Relaxed surfaces of Ti2Be2C3 (P-3m1)

Miller indices refer to the conventional cell with roughly a = 3.1 Å, c = 22.6 Å. A slab's termination, or an adsorbate's site, needn't be the most stable one. Unless it was free, the lattice is the bulk crystal's, which may come from another functional.

A (0001) slab (6 Be, 9 C and 6 Ti atoms), relaxed in r2SCAN:
21
Lattice="3.0565 0 0 -1.5283 2.647 0 0 0 35.9782" pbc="T T F"
Be 0 1.765 7.471
C 1.528 0.882 7.933
Be 0 0 8.565
Be 1.528 0.882 9.88
C 0 0 10.431
Ti 0 1.765 11.744
C 1.528 0.882 12.985
Ti 0 0 14.246
C 0 1.765 15.488
Ti 1.528 0.882 16.742
C 0 0 17.989
Ti 0 1.765 19.236
C 1.528 0.882 20.49
Ti 0 0 21.732
C 0 1.765 22.994
Ti 1.528 0.882 24.234
C 0 0 25.547
Be 0 1.765 26.098
Be 0 0 27.413
C 0 1.765 28.045
Be 1.528 0.882 28.507

A (01-17) slab (30 Be, 45 C and 30 Ti atoms), relaxed in r2SCAN:
105
Lattice="3.0565 0 0 -1.5283 29.1797 0 0 0 24.3633" pbc="T T F"
C 1.528 3.927 7.378
Be 1.528 9.799 7.39
Ti 0 2.455 7.534
C 1.528 0.906 7.581
Be 0 4.854 7.637
C 0 10.79 7.636
C 0 27.088 7.845
Ti 1.528 28.623 7.809
Be 1.528 11.702 7.876
C 0 24.085 8.118
Ti 1.528 25.605 8.085
Be 0 7.383 8.284
C 0 21.087 8.396
Ti 1.528 22.594 8.36
C 1.528 8.319 8.471
C 0 18.097 8.646
Ti 1.528 19.593 8.617
Be 1.528 14.173 8.682
Be 0 9.378 8.77
C 0 15.042 8.837
Ti 1.528 16.602 8.837
C 0 5.825 9.196
Be 0 11.48 9.326
Ti 1.528 4.202 9.488
C 0 2.679 9.609
Be 1.528 6.803 9.61
C 1.528 12.547 9.594
Ti 1.528 1.147 9.772
C 1.528 28.816 9.879
Be 0 13.539 9.958
Ti 0 27.301 10.049
Be 1.528 8.959 10.237
C 1.528 25.788 10.157
Ti 0 24.284 10.332
C 1.528 22.76 10.437
C 0 10.012 10.551
Be 0 15.655 10.605
Ti 0 21.271 10.598
C 1.528 19.727 10.703
Be 1.528 11.033 10.828
Ti 0 18.245 10.831
C 1.528 16.641 10.918
C 1.528 7.498 11.367
Be 1.528 13.137 11.446
Ti 0 5.924 11.498
C 1.528 4.413 11.622
Be 0 8.503 11.71
Ti 0 2.872 11.751
C 0 14.148 11.763
C 1.528 1.354 11.903
Ti 1.528 29.013 12.04
Be 1.528 15.198 12.072
C 0 27.499 12.182
Be 0 10.62 12.291
Ti 1.528 25.984 12.323
C 0 24.464 12.46
C 1.528 11.67 12.6
Ti 1.528 22.946 12.613
Be 1.528 17.315 12.653
C 0 21.405 12.741
Be 0 12.681 12.917
Ti 1.528 19.894 12.866
C 0 18.32 12.997
C 0 9.177 13.445
Ti 1.528 7.573 13.532
Be 0 14.785 13.535
C 0 6.091 13.66
Ti 1.528 4.547 13.765
Be 1.528 10.163 13.758
C 1.528 15.806 13.812
C 0 3.058 13.926
Ti 1.528 1.534 14.031
Be 0 16.859 14.127
C 0 0.03 14.206
Ti 0 27.697 14.314
Be 1.528 12.279 14.405
C 1.528 26.181 14.485
Ti 0 24.671 14.591
C 0 13.27 14.77
Be 0 19.015 14.753
C 1.528 23.139 14.754
Ti 0 21.616 14.875
Be 1.528 14.338 15.038
C 1.528 19.993 15.167
Ti 0 9.216 15.526
C 1.528 10.776 15.526
Be 1.528 16.44 15.593
Ti 0 6.225 15.746
C 1.528 7.721 15.718
Be 0 11.645 15.682
C 0 17.499 15.893
Ti 0 3.224 16.003
C 1.528 4.731 15.967
Be 1.528 18.435 16.079
C 1.528 1.733 16.245
Ti 0 0.213 16.279
Be 0 14.116 16.487
C 0 27.909 16.519
Ti 1.528 26.374 16.554
C 1.528 15.028 16.727
Be 1.528 20.964 16.726
Ti 1.528 23.363 16.83
C 0 24.911 16.783
Be 0 16.018 16.973
C 0 21.891 16.985
